Relaxed point defects in Cu3Ga3Te4Se2 (C2)

Each is one defect in a periodic cell, named by the atoms that it adds and removes. Nearby atoms may have rearranged, and its site needn't be the most stable one. Unless it was free, the lattice is the bulk crystal's, which may come from another functional.

Co in place of one Cu atom (CoCu23Ga24Se16Te32, charge -2), relaxed in r2SCAN+rVV10:
96
Lattice="0 -11.7493 0 1.902 -5.8747 -11.565 17.691 2.9373 0.0205" pbc="T T T"
Se 1.938 -16.332 -11.469
Cu 12.26 -11.681 -11.202
Cu 12.243 -5.779 -11.215
Te 4.68 -13.238 -11.022
Te 4.595 -7.307 -10.93
Ga 15.08 -14.743 -10.77
Ga 15.055 -8.867 -10.765
Te 7.6 -16.123 -10.606
Te 7.618 -10.225 -10.613
Ga 18.093 -11.807 -10.369
Ga 18.086 -5.876 -10.26
Te 10.518 -13.231 -10.189
Te 10.523 -7.345 -10.186
Cu 2.914 -11.771 -9.912
Co 2.925 -5.894 -9.904
Se 13.42 -10.317 -9.603
Se 13.442 -4.443 -9.618
Cu 5.96 -14.639 -9.312
Cu 5.956 -8.754 -9.35
Te 16.309 -13.223 -9.038
Te 16.296 -7.376 -9.022
Ga 8.743 -5.958 -8.851
Ga 8.75 -11.827 -8.849
Se 1.501 -7.2 -8.754
Se 1.427 -13.258 -8.675
Ga 11.779 -8.887 -8.476
Ga 11.782 -3.03 -8.493
Te 4.187 -4.472 -8.407
Te 4.23 -10.303 -8.296
Cu 14.574 -11.69 -7.989
Cu 14.576 -5.821 -7.987
Se 7.103 -13.246 -7.71
Se 7.095 -7.374 -7.72
Cu 17.63 -8.838 -7.414
Cu 17.653 -2.919 -7.426
Te 10.011 -10.277 -7.138
Ga 2.448 -8.793 -7.069
Te 10.014 -4.411 -7.147
Ga 2.567 -14.716 -7.015
Te 12.921 -13.179 -6.736
Te 12.919 -7.29 -6.713
Ga 5.472 -11.791 -6.551
Ga 5.45 -5.884 -6.596
Te 15.857 -10.291 -6.295
Te 15.884 -4.407 -6.321
Cu 8.275 -8.72 -6.116
Cu 8.299 -2.837 -6.117
Se 18.639 -7.381 -5.752
Se 0.966 -4.411 -5.777
Cu 11.322 -11.65 -5.439
Cu 11.292 -5.789 -5.428
Te 3.736 -7.358 -5.274
Te 3.748 -13.211 -5.216
Ga 14.124 -8.855 -4.973
Ga 14.123 -2.999 -5.001
Te 6.663 -10.22 -4.811
Te 6.694 -4.357 -4.822
Ga 17.094 -5.907 -4.548
Ga 17.096 -0.032 -4.539
Te 9.569 -7.351 -4.398
Te 9.6 -1.467 -4.417
Cu 1.961 -11.764 -4.107
Cu 1.974 -5.904 -4.138
Se 12.491 -10.309 -3.828
Se 12.487 -4.442 -3.84
Cu 5.048 -2.889 -3.556
Cu 4.979 -8.763 -3.547
Te 15.346 -1.488 -3.251
Te 15.377 -7.367 -3.222
Ga 7.813 -11.84 -3.08
Ga 7.803 -5.953 -3.055
Se 18.155 -4.425 -2.888
Se 0.481 -1.522 -2.882
Ga 10.831 -8.895 -2.697
Ga 10.835 -3.023 -2.706
Te 3.264 -10.307 -2.476
Te 3.307 -4.438 -2.53
Cu 13.628 -5.817 -2.218
Cu 13.616 0.053 -2.204
Se 6.146 -7.381 -1.937
Se 6.19 -1.515 -1.946
Cu 16.689 -8.86 -1.608
Cu 16.673 -2.949 -1.64
Te 9.054 -10.281 -1.368
Te 9.084 -4.419 -1.351
Ga 1.476 -8.885 -1.175
Ga 1.604 -2.964 -1.175
Te 11.975 -7.299 -0.944
Te 11.951 -1.418 -0.944
Ga 4.515 -5.938 -0.777
Ga 4.49 -0.131 -0.757
Te 14.895 -4.405 -0.527
Te 14.91 1.435 -0.504
Cu 7.313 -8.736 -0.329
Cu 7.354 -2.863 -0.337
Se 0 -4.428 -0.003

Co in place of one Cu atom (CoCu23Ga24Se16Te32, charge -1, atomic moments summing to 1.3 μB), loosely relaxed in r2SCAN+rVV10:
96
Lattice="0 -11.7493 0 1.902 -5.8747 -11.565 17.691 2.9373 0.0205" pbc="T T T"
Se 19.588 -7.374 -11.543
Cu 12.255 -11.668 -11.21
Cu 12.261 -5.793 -11.219
Te 4.697 -13.224 -11.023
Te 4.645 -7.328 -10.998
Ga 15.055 -14.746 -10.778
Ga 15.059 -8.876 -10.76
Te 7.63 -16.109 -10.605
Te 7.632 -10.212 -10.597
Ga 18.01 -11.788 -10.331
Ga 18.033 -5.901 -10.319
Te 10.526 -13.221 -10.187
Te 10.532 -7.344 -10.188
Cu 2.924 -11.775 -9.907
Co 2.777 -5.852 -9.905
Se 13.432 -10.324 -9.606
Se 13.438 -4.447 -9.616
Cu 5.989 -14.627 -9.329
Cu 5.956 -8.743 -9.346
Te 16.289 -13.25 -9.024
Te 16.303 -7.382 -9.021
Ga 8.768 -11.824 -8.848
Ga 8.766 -5.957 -8.846
Se 19.11 -10.323 -8.664
Se 1.445 -7.361 -8.672
Ga 11.784 -8.892 -8.482
Ga 11.778 -3.03 -8.493
Te 4.24 -10.306 -8.293
Te 4.238 -4.439 -8.339
Cu 14.564 -11.702 -7.98
Cu 14.578 -5.826 -7.99
Se 7.123 -13.248 -7.712
Se 7.111 -7.373 -7.721
Cu 17.626 -8.848 -7.412
Cu 17.644 -2.956 -7.429
Te 10.019 -10.281 -7.14
Te 10.019 -4.413 -7.139
Ga 2.526 -14.721 -7.018
Ga 2.493 -8.859 -6.976
Te 12.907 -13.181 -6.726
Te 12.918 -7.293 -6.718
Ga 5.493 -11.798 -6.561
Ga 5.485 -5.914 -6.562
Te 15.852 -10.295 -6.302
Te 15.867 -4.416 -6.31
Cu 8.291 -8.721 -6.115
Cu 8.306 -2.842 -6.109
Se 0.955 -4.42 -5.795
Se 18.631 -7.412 -5.732
Cu 11.309 -11.659 -5.433
Cu 11.301 -5.791 -5.428
Te 3.739 -13.233 -5.251
Te 3.742 -7.342 -5.24
Ga 14.112 -8.866 -4.986
Ga 14.109 -2.999 -4.998
Te 6.674 -10.223 -4.813
Te 6.689 -4.349 -4.815
Ga 17.089 -5.918 -4.549
Ga 17.084 -0.038 -4.545
Te 9.573 -7.347 -4.403
Te 9.585 -1.465 -4.401
Cu 1.974 -11.795 -4.106
Cu 1.979 -5.873 -4.136
Se 12.491 -10.318 -3.831
Se 12.488 -4.443 -3.832
Cu 5.031 -2.883 -3.554
Cu 5.01 -8.755 -3.547
Te 15.353 -7.37 -3.239
Te 15.346 -1.501 -3.249
Ga 7.815 -11.829 -3.059
Ga 7.815 -5.953 -3.056
Se 18.16 -4.412 -2.911
Se 18.162 1.414 -2.861
Ga 10.834 -8.898 -2.706
Ga 10.835 -3.021 -2.703
Te 3.283 -10.309 -2.506
Te 3.296 -4.424 -2.508
Cu 13.625 -5.82 -2.206
Cu 13.623 0.047 -2.207
Se 6.159 -7.371 -1.931
Se 6.164 -1.502 -1.938
Cu 16.683 -8.846 -1.637
Cu 16.681 -2.955 -1.641
Te 9.07 -10.284 -1.356
Te 9.075 -4.409 -1.355
Ga 1.542 -8.817 -1.234
Ga 1.565 -2.971 -1.194
Te 11.963 -7.294 -0.945
Te 11.972 -1.43 -0.939
Ga 4.545 -5.922 -0.763
Ga 4.518 -0.073 -0.763
Te 14.91 -4.408 -0.525
Te 14.902 1.457 -0.523
Cu 7.341 -8.723 -0.333
Cu 7.349 -2.848 -0.335
Se 17.67 -7.363 0.007

Co in place of one Cu atom (CoCu23Ga24Se16Te32, charge +1, atomic moments summing to 2.7 μB), relaxed in r2SCAN+rVV10:
96
Lattice="0 -11.7493 0 1.902 -5.8747 -11.565 17.691 2.9373 0.0205" pbc="T T T"
Se 1.902 -16.173 -11.556
Cu 12.251 -11.658 -11.212
Cu 12.261 -5.788 -11.212
Te 4.685 -13.219 -11.033
Te 4.673 -7.342 -11.042
Ga 15.045 -14.736 -10.766
Ga 15.058 -8.866 -10.765
Te 7.648 -16.097 -10.596
Te 7.62 -10.217 -10.607
Ga 18.005 -5.937 -10.351
Ga 18.002 -11.773 -10.304
Te 10.52 -13.216 -10.19
Te 10.539 -7.352 -10.186
Cu 2.914 -11.777 -9.91
Co 2.86 -5.909 -9.919
Se 13.436 -10.313 -9.609
Se 13.432 -4.438 -9.606
Cu 5.963 -14.643 -9.356
Cu 5.961 -8.746 -9.34
Te 16.292 -13.249 -9.009
Te 16.297 -7.368 -9.006
Ga 8.759 -11.827 -8.846
Ga 8.787 -5.959 -8.841
Se 19.111 -10.311 -8.653
Se 19.111 -4.461 -8.655
Ga 11.785 -8.897 -8.471
Ga 11.777 -3.014 -8.484
Te 4.24 -10.308 -8.308
Te 4.223 -4.445 -8.3
Cu 14.566 -11.689 -7.983
Cu 14.566 -5.813 -7.982
Se 7.091 -13.257 -7.73
Se 7.115 -7.38 -7.726
Cu 17.619 -8.839 -7.409
Cu 17.638 -2.966 -7.418
Te 10.012 -10.287 -7.136
Te 10.02 -4.405 -7.134
Ga 2.491 -14.711 -6.999
Ga 2.54 -8.865 -6.965
Te 12.911 -13.167 -6.722
Te 12.924 -7.298 -6.711
Ga 5.493 -11.803 -6.56
Ga 5.511 -5.948 -6.548
Te 15.856 -10.29 -6.289
Te 15.87 -4.42 -6.296
Cu 8.293 -8.722 -6.116
Cu 8.29 -2.839 -6.127
Se 0.952 -10.311 -5.784
Se 0.952 -4.436 -5.779
Cu 11.299 -11.664 -5.423
Cu 11.308 -5.788 -5.426
Te 3.743 -13.236 -5.262
Te 3.737 -7.339 -5.228
Ga 14.11 -8.867 -4.97
Ga 14.112 -2.985 -4.993
Te 6.678 -10.235 -4.824
Te 6.67 -4.344 -4.832
Ga 17.084 -5.916 -4.54
Ga 17.077 -0.04 -4.543
Te 9.575 -7.346 -4.406
Te 9.567 -1.473 -4.403
Cu 1.968 -11.794 -4.14
Cu 1.965 -5.888 -4.115
Se 12.481 -10.315 -3.825
Se 12.495 -4.439 -3.833
Cu 5.033 -8.757 -3.557
Cu 5.023 -2.88 -3.555
Te 15.363 -7.365 -3.226
Te 15.353 -1.493 -3.24
Ga 7.813 -11.828 -3.056
Ga 7.814 -5.952 -3.072
Se 0.476 -7.383 -2.888
Se 18.164 1.432 -2.874
Ga 10.829 -8.892 -2.698
Ga 10.835 -3.02 -2.705
Te 3.298 -10.32 -2.547
Te 3.292 -4.42 -2.51
Cu 13.621 -5.816 -2.208
Cu 13.619 0.057 -2.21
Se 6.151 -7.367 -1.941
Se 6.145 -1.502 -1.931
Cu 16.685 -8.838 -1.617
Cu 16.673 -2.965 -1.641
Te 9.066 -10.283 -1.355
Te 9.064 -4.407 -1.365
Ga 1.599 -8.837 -1.243
Ga 1.542 -2.986 -1.23
Te 11.963 -7.289 -0.943
Te 11.97 -1.423 -0.942
Ga 4.543 -5.919 -0.776
Ga 4.564 -0.021 -0.778
Te 14.912 -4.417 -0.517
Te 14.899 1.464 -0.517
Cu 7.344 -8.711 -0.347
Cu 7.344 -2.844 -0.336
Se 17.686 -1.504 0.018

Ta in place of one Cu atom (Cu23Ga24Se16TaTe32, charge +4), loosely relaxed in r2SCAN+rVV10:
96
Lattice="0 -11.7493 0 1.902 -5.8747 -11.565 17.691 2.9373 0.0205" pbc="T T T"
Cu 12.245 -11.662 -11.214
Cu 12.268 -5.786 -11.216
Te 4.692 -13.194 -11.031
Te 4.674 -7.326 -11.04
Ga 15.002 -14.74 -10.775
Ga 14.998 -8.87 -10.769
Te 7.669 -16.08 -10.561
Te 7.635 -10.19 -10.603
Ga 17.905 -6.039 -10.45
Te 10.517 -13.217 -10.192
Ga 17.869 -11.666 -10.229
Te 10.56 -7.357 -10.192
Ta 2.725 -5.928 -9.964
Cu 2.908 -11.777 -9.905
Se 13.412 -10.33 -9.603
Se 13.419 -4.441 -9.606
Cu 5.976 -14.624 -9.381
Cu 5.977 -8.77 -9.301
Te 16.269 -13.27 -9.001
Te 16.256 -7.392 -8.998
Ga 8.763 -11.829 -8.843
Ga 8.839 -5.964 -8.832
Se 19.091 -10.262 -8.638
Se 19.055 -4.56 -8.589
Ga 11.783 -8.897 -8.456
Ga 11.771 -3.012 -8.482
Te 4.248 -10.326 -8.303
Te 4.2 -4.48 -8.33
Cu 14.554 -11.695 -7.988
Cu 14.556 -5.801 -7.986
Se 7.091 -13.276 -7.732
Se 7.143 -7.392 -7.743
Cu 17.592 -8.822 -7.381
Cu 17.647 -2.932 -7.391
Te 10.012 -10.296 -7.132
Te 10.03 -4.405 -7.123
Ga 2.434 -14.652 -6.981
Ga 2.603 -8.961 -6.842
Te 12.902 -13.166 -6.727
Te 12.929 -7.289 -6.708
Ga 5.533 -11.803 -6.551
Ga 5.598 -6.009 -6.49
Te 15.829 -10.285 -6.299
Te 15.871 -4.417 -6.302
Cu 8.305 -8.731 -6.121
Cu 8.3 -2.841 -6.136
Se 0.953 -4.409 -5.77
Se 18.629 -7.403 -5.726
Cu 11.306 -11.665 -5.427
Cu 11.316 -5.788 -5.425
Te 3.766 -13.237 -5.265
Te 3.753 -7.317 -5.198
Ga 14.097 -8.86 -4.96
Ga 14.09 -2.993 -5.003
Te 6.7 -10.234 -4.816
Te 6.697 -4.334 -4.823
Ga 17.022 -0.04 -4.555
Ga 17.069 -5.91 -4.535
Te 9.585 -7.35 -4.424
Te 9.585 -1.484 -4.422
Cu 1.972 -11.821 -4.133
Cu 1.976 -5.852 -4.118
Se 12.471 -10.312 -3.833
Se 12.497 -4.451 -3.832
Cu 5.044 -2.871 -3.558
Cu 5.063 -8.755 -3.549
Te 15.378 -7.375 -3.199
Te 15.333 -1.509 -3.242
Ga 7.862 -11.834 -3.065
Ga 7.85 -5.964 -3.061
Se 18.167 -4.402 -2.898
Se 18.159 1.416 -2.885
Ga 10.821 -8.894 -2.703
Ga 10.841 -3.026 -2.713
Te 3.33 -10.345 -2.569
Te 3.327 -4.412 -2.51
Cu 13.613 -5.833 -2.213
Cu 13.609 0.06 -2.231
Se 6.168 -7.366 -1.936
Se 6.176 -1.503 -1.937
Cu 16.71 -8.869 -1.595
Cu 16.656 -2.973 -1.645
Te 9.071 -4.402 -1.364
Te 9.068 -10.284 -1.349
Ga 1.712 -8.732 -1.347
Ga 1.495 -3.041 -1.283
Te 11.95 -7.287 -0.95
Te 11.963 -1.41 -0.956
Ga 4.587 -5.909 -0.764
Ga 4.676 0.038 -0.805
Te 14.871 -4.397 -0.533
Te 14.88 1.473 -0.532
Cu 7.355 -8.708 -0.349
Cu 7.366 -2.836 -0.338
Se 17.671 -7.239 -0.03
Se 17.68 -1.538 0.016

Ta in place of one Cu atom (Cu23Ga24Se16TaTe32, charge +2, atomic moments summing to 1.3 μB), loosely relaxed in r2SCAN+rVV10:
96
Lattice="0 -11.7493 0 1.902 -5.8747 -11.565 17.691 2.9373 0.0205" pbc="T T T"
Cu 12.247 -11.663 -11.211
Cu 12.26 -5.777 -11.208
Te 4.733 -7.39 -11.09
Te 4.696 -13.206 -11.039
Ga 15.018 -14.738 -10.772
Ga 15 -8.867 -10.777
Te 7.668 -16.087 -10.58
Te 7.631 -10.205 -10.604
Ga 17.918 -6.035 -10.406
Ga 17.91 -11.677 -10.281
Te 10.518 -13.216 -10.192
Te 10.555 -7.356 -10.187
Cu 2.918 -11.779 -9.909
Ta 2.782 -5.909 -9.931
Se 13.422 -10.328 -9.606
Se 13.426 -4.437 -9.601
Cu 5.997 -14.612 -9.377
Cu 5.981 -8.769 -9.301
Te 16.284 -13.251 -9.013
Te 16.244 -7.404 -9.003
Ga 8.767 -11.825 -8.845
Ga 8.821 -5.96 -8.837
Se 19.099 -10.278 -8.649
Se 19.014 -4.592 -8.6
Ga 11.785 -8.9 -8.465
Ga 11.773 -3.009 -8.484
Te 4.248 -10.324 -8.3
Te 4.263 -4.399 -8.232
Cu 14.56 -11.691 -7.98
Cu 14.56 -5.802 -7.977
Se 7.102 -13.261 -7.727
Se 7.142 -7.387 -7.731
Cu 17.6 -8.833 -7.399
Cu 17.639 -2.939 -7.415
Te 10.019 -10.292 -7.134
Te 10.033 -4.408 -7.128
Ga 2.445 -14.661 -6.973
Ga 2.569 -8.945 -6.886
Te 12.91 -13.168 -6.724
Te 12.922 -7.294 -6.71
Ga 5.522 -11.804 -6.549
Ga 5.574 -5.991 -6.503
Te 15.842 -10.288 -6.29
Te 15.872 -4.412 -6.297
Cu 8.31 -8.728 -6.114
Cu 8.301 -2.846 -6.131
Se 18.638 -1.487 -5.757
Se 18.627 -7.407 -5.734
Cu 11.308 -11.663 -5.425
Cu 11.316 -5.786 -5.42
Te 3.76 -13.23 -5.251
Te 3.745 -7.338 -5.223
Ga 14.095 -8.865 -4.971
Ga 14.098 -2.988 -4.997
Te 6.697 -10.234 -4.817
Te 6.695 -4.347 -4.815
Ga 17.041 -0.044 -4.55
Ga 17.073 -5.916 -4.54
Te 9.586 -7.348 -4.411
Te 9.582 -1.479 -4.416
Cu 1.972 -11.809 -4.126
Cu 1.974 -5.871 -4.128
Se 12.478 -10.313 -3.826
Se 12.497 -4.441 -3.83
Cu 5.051 -8.756 -3.556
Cu 5.041 -2.878 -3.552
Te 15.359 -7.372 -3.223
Te 15.337 -1.497 -3.24
Ga 7.847 -11.832 -3.062
Ga 7.843 -5.96 -3.057
Se 18.165 -4.415 -2.897
Se 18.16 1.419 -2.883
Ga 10.827 -8.893 -2.7
Ga 10.836 -3.02 -2.709
Te 3.313 -10.324 -2.554
Te 3.309 -4.421 -2.515
Cu 13.614 -5.827 -2.208
Cu 13.613 0.062 -2.214
Se 6.163 -7.367 -1.941
Se 6.17 -1.5 -1.936
Cu 16.664 -2.967 -1.655
Cu 16.688 -8.865 -1.629
Te 9.07 -10.278 -1.353
Te 9.075 -4.402 -1.358
Ga 1.658 -8.762 -1.311
Ga 1.504 -3.029 -1.269
Te 11.955 -1.407 -0.951
Te 11.956 -7.289 -0.943
Ga 4.572 -5.913 -0.774
Ga 4.637 0.02 -0.798
Te 14.87 -4.38 -0.538
Te 14.893 1.465 -0.517
Cu 7.354 -8.707 -0.35
Cu 7.358 -2.839 -0.335
Se 17.618 -7.234 -0.054
Se 17.678 -1.536 0.015

Ta in place of one Cu atom (Cu23Ga24Se16TaTe32, atomic moments summing to 1.3 μB), loosely relaxed in r2SCAN+rVV10:
96
Lattice="0 -11.7493 0 1.902 -5.8747 -11.565 17.691 2.9373 0.0205" pbc="T T T"
Se 1.905 -10.338 -11.556
Cu 12.241 -11.671 -11.217
Cu 12.291 -5.848 -11.216
Te 4.642 -13.234 -11.042
Te 4.473 -7.174 -10.972
Ga 15.187 -9.007 -10.784
Ga 15.013 -14.723 -10.736
Te 7.627 -16.09 -10.572
Te 7.558 -10.183 -10.594
Ga 17.974 -6.014 -10.357
Te 10.506 -13.209 -10.181
Te 10.521 -7.354 -10.19
Ta 2.194 -5.47 -10.01
Ga 18.406 -12.06 -9.915
Cu 2.929 -11.757 -9.85
Se 13.437 -10.333 -9.626
Se 13.397 -4.45 -9.61
Cu 5.936 -14.633 -9.351
Cu 5.889 -8.619 -9.386
Te 16.144 -13.229 -8.968
Te 16.243 -7.385 -8.999
Ga 8.739 -11.806 -8.854
Ga 8.792 -5.944 -8.832
Se 1.419 -7.521 -8.633
Se 1.4 -13.062 -8.49
Ga 11.8 -8.901 -8.511
Ga 11.759 -3.015 -8.476
Te 4.084 -4.366 -8.354
Te 4.278 -10.264 -8.286
Cu 14.547 -5.785 -7.972
Cu 14.457 -11.676 -7.924
Se 7.091 -13.257 -7.729
Se 7.102 -7.343 -7.739
Cu 17.688 -2.943 -7.593
Cu 17.536 -8.741 -7.289
Te 10.037 -10.285 -7.156
Te 10.024 -4.411 -7.109
Ga 2.495 -14.567 -6.935
Ga 2.555 -8.922 -6.869
Te 12.889 -7.293 -6.739
Te 12.852 -1.442 -6.668
Ga 5.466 -5.886 -6.621
Ga 5.527 -11.778 -6.546
Te 15.809 -10.303 -6.271
Te 15.893 -4.378 -6.325
Cu 8.344 -8.675 -6.17
Cu 8.294 -2.835 -6.116
Se 18.65 -1.482 -5.846
Se 18.622 -7.367 -5.657
Cu 11.259 -11.66 -5.394
Cu 11.327 -5.77 -5.38
Te 3.818 -13.199 -5.18
Te 3.776 -7.308 -5.229
Ga 14.046 -8.875 -5.004
Ga 14.109 -3.008 -4.968
Te 6.779 -10.22 -4.852
Te 6.657 -4.338 -4.839
Ga 17.049 -0.129 -4.585
Ga 17.048 -5.867 -4.525
Te 9.575 -7.33 -4.394
Te 9.55 -1.477 -4.363
Cu 2.001 -5.805 -4.19
Cu 2.003 -11.775 -4.079
Se 12.466 -10.326 -3.795
Se 12.531 -4.467 -3.759
Cu 5.159 -8.704 -3.603
Cu 5.063 -2.88 -3.482
Te 15.288 -7.366 -3.288
Te 15.351 -1.543 -3.193
Ga 7.805 -5.935 -3.07
Ga 7.791 -11.835 -3.02
Se 0.496 -7.268 -2.986
Se 0.513 -1.612 -2.992
Ga 10.816 -8.892 -2.683
Ga 10.854 -3.024 -2.683
Te 3.451 -10.281 -2.607
Te 3.287 -4.396 -2.486
Cu 13.629 0.047 -2.182
Cu 13.702 -5.787 -2.067
Cu 16.612 -9.032 -1.902
Se 6.174 -7.348 -1.907
Se 6.122 -1.473 -1.858
Cu 16.636 -3.053 -1.567
Ga 1.733 -8.724 -1.458
Te 9.059 -4.402 -1.358
Te 9.082 -10.309 -1.329
Ga 1.536 -2.954 -1.183
Te 11.96 -7.29 -0.941
Te 12.032 -1.489 -0.9
Ga 4.515 -5.922 -0.755
Se 0.143 -10.325 -0.702
Ga 4.481 -0.009 -0.72
Te 14.911 1.483 -0.475
Cu 7.349 -8.739 -0.325
Te 15.134 -4.646 -0.281
Cu 7.325 -2.864 -0.317

Ta in place of one Cu atom (Cu23Ga24Se16TaTe32, charge -2), loosely relaxed in r2SCAN+rVV10:
96
Lattice="0 -11.7493 0 1.902 -5.8747 -11.565 17.691 2.9373 0.0205" pbc="T T T"
Se 1.928 -16.16 -11.487
Cu 12.36 -11.591 -11.231
Cu 12.268 -5.772 -11.213
Te 4.717 -7.333 -11.006
Te 4.759 -13.098 -10.89
Ga 15.033 -14.718 -10.764
Te 7.712 -10.182 -10.67
Ga 15.065 -8.849 -10.735
Te 7.634 -16.077 -10.565
Te 10.668 -13.21 -10.251
Ga 18.046 -11.77 -10.284
Ga 18.038 -5.86 -10.307
Te 10.564 -7.345 -10.188
Cu 2.867 -11.649 -9.901
Cu 2.97 -5.871 -9.854
Ga 8.131 -12.647 -9.754
Se 13.439 -10.252 -9.574
Se 13.45 -4.443 -9.6
Cu 6.07 -8.742 -9.361
Te 16.266 -13.206 -9.018
Te 16.345 -7.356 -8.999
Ga 8.773 -6.002 -8.852
Ta 6.3 -14.172 -8.791
Se 1.465 -13.258 -8.637
Se 19.101 -4.371 -8.624
Ga 11.754 -3.027 -8.503
Ga 11.677 -8.932 -8.378
Te 4.179 -10.11 -8.318
Te 4.331 -4.403 -8.227
Cu 14.54 -11.667 -7.964
Cu 14.578 -5.835 -7.985
Se 7.162 -7.419 -7.672
Ga 4.753 -12.527 -7.602
Cu 17.655 -8.843 -7.389
Cu 17.548 -2.952 -7.425
Te 9.926 -10.419 -7.335
Se 7.452 -12.927 -7.1
Te 10.092 -4.51 -7.139
Ga 2.477 -14.785 -6.876
Ga 2.462 -8.781 -6.938
Te 12.869 -13.152 -6.732
Te 12.936 -7.306 -6.709
Ga 5.528 -5.997 -6.515
Te 15.861 -10.28 -6.273
Te 15.82 -4.415 -6.283
Cu 8.304 -8.92 -6.088
Cu 8.349 -3.072 -6.066
Se 18.62 -7.343 -5.732
Se 18.551 -1.539 -5.735
Cu 11.207 -11.596 -5.494
Cu 11.331 -5.858 -5.354
Te 3.666 -13.155 -5.242
Te 3.726 -7.339 -5.176
Ga 14.092 -8.863 -4.96
Ga 14.064 -2.962 -5.011
Te 6.51 -10.302 -4.906
Te 6.661 -4.412 -4.737
Ga 17.075 -5.872 -4.518
Ga 17.065 -0.016 -4.503
Te 9.549 -7.409 -4.435
Te 9.596 -1.51 -4.381
Cu 1.934 -11.719 -4.06
Cu 1.923 -5.89 -4.117
Se 12.45 -10.318 -3.845
Se 12.494 -4.432 -3.809
Cu 5.027 -2.798 -3.574
Cu 5.099 -8.761 -3.517
Ga 7.763 -11.729 -3.204
Te 15.369 -7.359 -3.223
Te 15.311 -1.475 -3.241
Ga 7.848 -6.014 -3.026
Se 18.159 -4.421 -2.849
Se 18.131 1.473 -2.829
Ga 10.796 -8.899 -2.701
Ga 10.844 -3.004 -2.678
Te 3.246 -4.352 -2.584
Te 3.286 -10.244 -2.478
Cu 13.657 -5.795 -2.198
Cu 13.602 0.097 -2.203
Se 6.144 -7.348 -1.884
Se 6.182 -1.437 -1.948
Cu 16.65 -2.942 -1.654
Cu 16.677 -8.775 -1.558
Te 9.066 -10.331 -1.394
Te 9.095 -4.409 -1.359
Ga 1.562 -2.923 -1.204
Ga 1.611 -8.756 -1.101
Te 11.991 -7.291 -0.977
Te 11.987 -1.413 -0.917
Ga 4.519 -5.78 -0.825
Ga 4.538 -0.023 -0.789
Te 14.922 -4.401 -0.483
Te 14.897 1.489 -0.5
Cu 7.401 -2.785 -0.397
Cu 7.397 -8.731 -0.343
Se 17.656 -1.446 -0.018

Ta in place of one Cu atom (Cu23Ga24Se16TaTe32, charge -4), loosely relaxed in r2SCAN+rVV10:
96
Lattice="0 -11.7493 0 1.902 -5.8747 -11.565 17.691 2.9373 0.0205" pbc="T T T"
Cu 12.298 -11.609 -11.175
Cu 12.285 -5.776 -11.219
Te 4.653 -13.219 -10.99
Te 4.557 -7.56 -10.852
Ga 15.172 -14.698 -10.793
Ga 15.251 -8.756 -10.758
Ga 18.486 -5.405 -10.677
Ga 18.742 -11.694 -10.553
Te 7.629 -10.207 -10.584
Te 7.579 -16.125 -10.545
Te 10.552 -13.187 -10.169
Te 10.554 -7.333 -10.184
Cu 2.932 -11.685 -9.878
Ta 2.389 -6.438 -9.785
Se 13.466 -4.394 -9.657
Se 13.533 -10.251 -9.627
Cu 5.877 -14.681 -9.299
Te 16.533 -13.162 -9.212
Cu 6.014 -8.823 -9.187
Te 16.545 -7.133 -9.185
Ga 8.728 -11.842 -8.848
Ga 8.779 -5.939 -8.846
Se 1.407 -13.005 -8.508
Ga 11.837 -8.9 -8.509
Ga 11.83 -3.009 -8.507
Te 4.007 -4.519 -8.397
Cu 14.736 -11.733 -8.1
Te 4.231 -10.293 -8.148
Cu 14.67 -5.817 -8.101
Se 18.947 -4.724 -7.88
Se 7.084 -13.278 -7.691
Se 7.14 -7.346 -7.681
Cu 17.588 -8.569 -7.355
Cu 17.635 -2.773 -7.409
Te 9.999 -10.257 -7.182
Te 10.059 -4.393 -7.154
Ga 2.506 -14.547 -7.013
Te 12.993 -13.136 -6.805
Te 12.972 -7.251 -6.805
Ga 5.437 -5.896 -6.597
Ga 5.503 -11.818 -6.482
Ga 2.672 -8.964 -6.504
Te 15.886 -10.223 -6.376
Te 15.82 -4.336 -6.37
Cu 8.284 -8.729 -6.076
Cu 8.331 -2.838 -6.113
Se 1.01 -4.335 -5.788
Cu 11.321 -11.675 -5.555
Se 0.948 -10.377 -5.529
Cu 11.333 -5.811 -5.47
Te 3.785 -13.226 -5.141
Ga 14.135 -8.82 -5.05
Te 3.934 -7.319 -4.987
Ga 14.074 -2.995 -5.027
Te 6.709 -4.357 -4.834
Te 6.694 -10.238 -4.747
Ga 17.097 -5.772 -4.565
Ga 17.057 -0.036 -4.624
Te 9.582 -7.331 -4.398
Te 9.644 -1.47 -4.428
Cu 2.048 -5.8 -4.191
Se 12.4 -10.222 -3.982
Cu 2.031 -11.806 -3.917
Se 12.464 -4.444 -3.854
Cu 5.126 -2.886 -3.515
Cu 5.035 -8.908 -3.306
Te 15.344 -7.3 -3.304
Te 15.266 -1.44 -3.331
Ga 7.874 -11.868 -3.05
Ga 7.792 -5.974 -3.047
Se 18.15 -4.233 -3.042
Se 0.49 -1.654 -2.936
Ga 10.838 -8.852 -2.677
Ga 10.819 -3.053 -2.698
Te 3.392 -4.427 -2.491
Cu 13.357 -0.027 -2.467
Te 3.148 -10.252 -2.259
Cu 13.619 -5.784 -2.203
Cu 16.393 -9.178 -1.994
Se 6.233 -1.498 -1.92
Se 6.205 -7.391 -1.826
Cu 16.549 -2.967 -1.773
Te 9.083 -10.275 -1.354
Te 9.058 -4.431 -1.354
Ga 1.545 -3.132 -1.209
Ga 0.983 -8.807 -1.036
Te 11.921 -1.467 -0.963
Te 11.971 -7.258 -0.932
Te 14.598 1.323 -0.751
Ga 4.51 -5.973 -0.694
Ga 4.423 -0.165 -0.707
Te 14.914 -4.433 -0.51
Cu 7.373 -2.85 -0.315
Cu 7.357 -8.772 -0.231
Se 17.583 -8.227 -0.174
Se 17.648 -1.626 -0.104
